Relaxed structures: Fm-3m Pt(100) on R-3m CuInO2(11-20)

9 cells of Pt(100) on 2 of CuInO2(11-20), with [01-3] along [1-10-1]; the film is strained by −2.0% and −3.2% in the plane and +3.8% along its normal. The learned potential PET-MAD placed the film on the substrate, for up to three pairs of terminations. DFT then relaxed up to 6 Å on each side of the interface, with the rest of the substrate held and the rest of the film rigid, and the same atoms of each slab alone.

The interface (28 Cu, 28 In, 56 O and 54 Pt atoms), relaxed in r2SCAN+rVV10:
166
Lattice="1.9048 5.786 0 -9.5242 5.786 0 0 0 48" pbc="T T F"
O -6.49 3.952 7.186
O -0.775 3.952 7.186
O -6.843 7.596 7.197
O -1.129 7.596 7.197
Cu -6.668 5.774 7.316
Cu -0.953 5.774 7.316
In -8.572 8.666 7.282
In -2.858 8.666 7.282
In -1.905 2.888 8.713
In -5.714 8.674 8.713
O -0.039 1.803 8.859
O -3.771 3.97 8.853
Cu -3.812 5.779 8.93
Cu 1.902 5.779 8.93
O -3.849 7.589 8.859
O -7.581 9.756 8.853
O -2.855 1.829 10.437
O -0.954 3.953 10.434
Cu -6.662 5.783 10.425
Cu -0.948 5.783 10.425
O -6.664 7.615 10.437
O -4.763 9.739 10.434
In -8.571 8.677 10.465
In -2.857 8.677 10.465
Cu 0 0 12.081
O 0 1.831 12.081
In -1.905 2.893 12.081
O -3.81 3.955 12.081
Cu -3.81 5.786 12.081
O -3.81 7.617 12.081
In -5.715 8.679 12.081
O -7.619 9.741 12.081
O -2.857 1.831 13.731
In -4.762 2.893 13.731
In 0.952 2.893 13.731
O -0.952 3.955 13.731
Cu -6.667 5.786 13.731
Cu -0.952 5.786 13.731
O -6.667 7.617 13.731
O -4.762 9.741 13.731
Cu 0 0 15.38
O 0 1.831 15.38
In -1.905 2.893 15.38
O -3.81 3.955 15.38
Cu -3.81 5.786 15.38
O -3.81 7.617 15.38
In -5.715 8.679 15.38
O -7.619 9.741 15.38
O -2.857 1.831 17.03
In -4.762 2.893 17.03
In 0.952 2.893 17.03
O -0.952 3.955 17.03
Cu -6.667 5.786 17.03
Cu -0.952 5.786 17.03
O -6.667 7.617 17.03
O -4.762 9.741 17.03
Cu 0 0 18.68
O 0 1.831 18.68
In -1.905 2.893 18.68
O -3.81 3.955 18.68
Cu -3.81 5.786 18.68
O -3.81 7.617 18.68
In -5.715 8.679 18.68
O -7.619 9.741 18.68
O -2.857 1.831 20.329
In -4.762 2.893 20.329
In 0.952 2.893 20.329
O -0.952 3.955 20.329
Cu -6.667 5.786 20.329
Cu -0.952 5.786 20.329
O -6.667 7.617 20.329
O -4.762 9.741 20.329
Cu 0 0 21.979
O 0 1.831 21.979
In -1.905 2.893 21.979
O -3.81 3.955 21.979
Cu -3.81 5.786 21.979
O -3.81 7.617 21.979
In -5.715 8.679 21.979
O -7.619 9.741 21.979
O -2.857 1.831 23.629
In -4.762 2.893 23.629
In 0.952 2.893 23.629
O -0.952 3.955 23.629
Cu -6.667 5.786 23.629
Cu -0.952 5.786 23.629
O -6.667 7.617 23.629
O -4.762 9.741 23.629
Cu -9.503 5.841 25.213
O -7.596 9.8 25.152
O -0.015 1.881 25.3
In -1.93 2.914 25.282
O -3.832 3.953 25.291
Cu -3.835 5.783 25.294
O -3.807 7.612 25.282
In -5.709 8.704 25.264
In 0.945 3.051 26.857
O -1.003 4.026 26.913
Cu -6.629 5.845 26.873
Cu -0.973 5.855 26.949
O -6.703 7.672 26.885
O -4.71 9.801 26.869
O -2.827 1.893 26.997
In -2.873 8.656 26.967
O -7.453 10.118 27.999
O -4.024 7.601 28.431
O -3.884 4.006 28.546
Cu -3.965 5.812 28.519
Cu -9.373 6.031 28.45
In -5.837 8.857 28.476
O 0.21 2.039 28.6
In -1.861 3.024 28.618
Pt -4.61 3.983 30.549
Pt -8.337 7.882 30.474
Pt -6.494 5.905 30.642
Pt -4.548 7.784 30.596
Pt -2.621 5.875 30.803
Pt 1.089 5.927 30.81
Pt -6.504 9.85 30.799
Pt -2.705 2.021 30.885
Pt -0.755 3.996 30.861
Pt -6.495 7.837 32.606
Pt -6.437 3.967 32.653
Pt -8.368 5.943 32.744
Pt -4.6 5.911 32.717
Pt -0.736 2.062 32.799
Pt -2.716 3.975 32.808
Pt 1.15 3.971 32.79
Pt -0.771 5.913 32.85
Pt -2.713 7.84 32.773
Pt -6.485 5.916 34.739
Pt -6.452 9.764 34.748
Pt -2.691 2.062 34.816
Pt -4.621 3.984 34.777
Pt -0.762 3.977 34.815
Pt -2.708 5.912 34.788
Pt 1.163 5.917 34.792
Pt -8.349 7.844 34.779
Pt -4.612 7.843 34.758
Pt -0.772 2.056 36.806
Pt -6.487 3.985 36.806
Pt -2.677 3.985 36.806
Pt 1.133 3.985 36.806
Pt -8.392 5.913 36.806
Pt -4.582 5.913 36.806
Pt -0.772 5.913 36.806
Pt -6.487 7.842 36.806
Pt -2.677 7.842 36.806
Pt -2.679 2.054 38.843
Pt -4.583 3.983 38.843
Pt -0.774 3.983 38.843
Pt -6.488 5.912 38.843
Pt -2.679 5.912 38.843
Pt 1.131 5.912 38.843
Pt -8.393 7.84 38.843
Pt -4.583 7.84 38.843
Pt -6.488 9.769 38.843
Pt -0.775 2.054 40.83
Pt -6.489 3.982 40.83
Pt -2.68 3.982 40.83
Pt 1.13 3.982 40.83
Pt -8.394 5.911 40.83
Pt -4.585 5.911 40.83
Pt -0.775 5.911 40.83
Pt -6.489 7.84 40.83
Pt -2.68 7.84 40.83

The slab of R-3m CuInO2(11-20) alone (28 Cu, 28 In and 56 O atoms), relaxed in r2SCAN+rVV10:
112
Lattice="1.9048 5.786 0 -9.5242 5.786 0 0 0 34.56" pbc="T T F"
O -6.49 3.952 6.612
O -0.775 3.952 6.612
O -6.843 7.596 6.623
O -1.129 7.596 6.623
Cu -6.668 5.774 6.741
Cu -0.953 5.774 6.741
In -8.572 8.666 6.708
In -2.858 8.666 6.708
In -1.905 2.888 8.139
In -5.714 8.674 8.139
O -0.039 1.803 8.284
O -3.771 3.97 8.279
O -3.849 7.589 8.284
O -7.581 9.756 8.279
Cu -3.812 5.779 8.355
Cu 1.902 5.779 8.355
O -2.855 1.829 9.863
O -0.954 3.953 9.86
Cu -6.662 5.783 9.851
Cu -0.948 5.783 9.851
O -6.664 7.615 9.863
In -8.571 8.677 9.891
In -2.857 8.677 9.891
O -4.763 9.739 9.86
Cu 0 0 11.507
O 0 1.831 11.507
In -1.905 2.893 11.507
O -3.81 3.955 11.507
Cu -3.81 5.786 11.507
O -3.81 7.617 11.507
In -5.715 8.679 11.507
O -7.619 9.741 11.507
O -2.857 1.831 13.156
In -4.762 2.893 13.156
In 0.952 2.893 13.156
O -0.952 3.955 13.156
Cu -6.667 5.786 13.156
Cu -0.952 5.786 13.156
O -6.667 7.617 13.156
O -4.762 9.741 13.156
Cu 0 0 14.806
O 0 1.831 14.806
In -1.905 2.893 14.806
O -3.81 3.955 14.806
Cu -3.81 5.786 14.806
O -3.81 7.617 14.806
In -5.715 8.679 14.806
O -7.619 9.741 14.806
O -2.857 1.831 16.456
In -4.762 2.893 16.456
In 0.952 2.893 16.456
O -0.952 3.955 16.456
Cu -6.667 5.786 16.456
Cu -0.952 5.786 16.456
O -6.667 7.617 16.456
O -4.762 9.741 16.456
Cu 0 0 18.105
O 0 1.831 18.105
In -1.905 2.893 18.105
O -3.81 3.955 18.105
Cu -3.81 5.786 18.105
O -3.81 7.617 18.105
In -5.715 8.679 18.105
O -7.619 9.741 18.105
O -2.857 1.831 19.755
In -4.762 2.893 19.755
In 0.952 2.893 19.755
O -0.952 3.955 19.755
Cu -6.667 5.786 19.755
Cu -0.952 5.786 19.755
O -6.667 7.617 19.755
O -4.762 9.741 19.755
Cu 0 0 21.405
O 0 1.831 21.405
In -1.905 2.893 21.405
O -3.81 3.955 21.405
Cu -3.81 5.786 21.405
O -3.81 7.617 21.405
In -5.715 8.679 21.405
O -7.619 9.741 21.405
O -2.857 1.831 23.054
In -4.762 2.893 23.054
In 0.952 2.893 23.054
O -0.952 3.955 23.054
Cu -6.667 5.786 23.054
Cu -0.952 5.786 23.054
O -6.667 7.617 23.054
O -4.762 9.741 23.054
Cu -0.001 0.001 24.725
O 0.001 1.835 24.713
In -1.906 2.894 24.665
O -3.812 3.954 24.712
Cu -3.811 5.787 24.726
O -3.808 7.621 24.713
In -5.715 8.68 24.665
O -7.622 9.74 24.712
Cu -6.667 5.788 26.223
Cu -0.953 5.788 26.222
O -2.896 1.811 26.289
O -0.915 3.979 26.288
O -6.706 7.597 26.289
O -4.725 9.765 26.288
In -4.763 2.895 26.42
In 0.952 2.896 26.42
Cu -0.002 0.004 27.83
In -1.907 2.897 27.838
Cu -3.812 5.79 27.83
In -5.717 8.683 27.838
O -0.18 1.827 27.956
O -3.634 3.967 27.956
O -3.99 7.613 27.955
O -7.443 9.753 27.957

The strained slab of Fm-3m Pt(100) alone (54 Pt atoms), relaxed in r2SCAN+rVV10:
54
Lattice="1.9048 5.786 0 -9.5242 5.786 0 0 0 24" pbc="T T F"
Pt -2.696 2.06 6.974
Pt -4.601 3.988 6.974
Pt -0.791 3.988 6.974
Pt -6.506 5.917 6.974
Pt -2.696 5.917 6.974
Pt 1.113 5.917 6.974
Pt -8.411 7.846 6.974
Pt -4.601 7.846 6.974
Pt -6.506 9.774 6.974
Pt -0.791 2.059 8.957
Pt -6.505 3.988 8.957
Pt -2.696 3.988 8.957
Pt 1.114 3.988 8.957
Pt -8.41 5.916 8.957
Pt -4.601 5.916 8.957
Pt -0.791 5.916 8.957
Pt -6.505 7.845 8.957
Pt -2.696 7.845 8.957
Pt -2.695 2.058 10.981
Pt -4.599 3.986 10.981
Pt -0.79 3.987 10.981
Pt -6.504 5.915 10.98
Pt -2.695 5.915 10.981
Pt 1.115 5.915 10.981
Pt -8.409 7.844 10.981
Pt -4.6 7.844 10.98
Pt -6.504 9.773 10.98
Pt -0.789 2.057 13.013
Pt -6.503 3.985 13.013
Pt -2.693 3.985 13.013
Pt 1.116 3.985 13.013
Pt -8.408 5.914 13.013
Pt -4.598 5.914 13.013
Pt -0.789 5.914 13.013
Pt -6.503 7.843 13.013
Pt -2.693 7.843 13.013
Pt -2.695 2.055 15.049
Pt -4.6 3.983 15.049
Pt -0.79 3.983 15.049
Pt -6.505 5.912 15.049
Pt -2.695 5.912 15.049
Pt 1.115 5.912 15.049
Pt -8.409 7.841 15.049
Pt -4.6 7.841 15.049
Pt -6.505 9.769 15.049
Pt -0.791 2.054 17.036
Pt -6.506 3.983 17.036
Pt -2.696 3.983 17.036
Pt 1.113 3.983 17.036
Pt -8.411 5.911 17.036
Pt -4.601 5.912 17.036
Pt -0.791 5.912 17.036
Pt -6.506 7.84 17.036
Pt -2.696 7.84 17.036
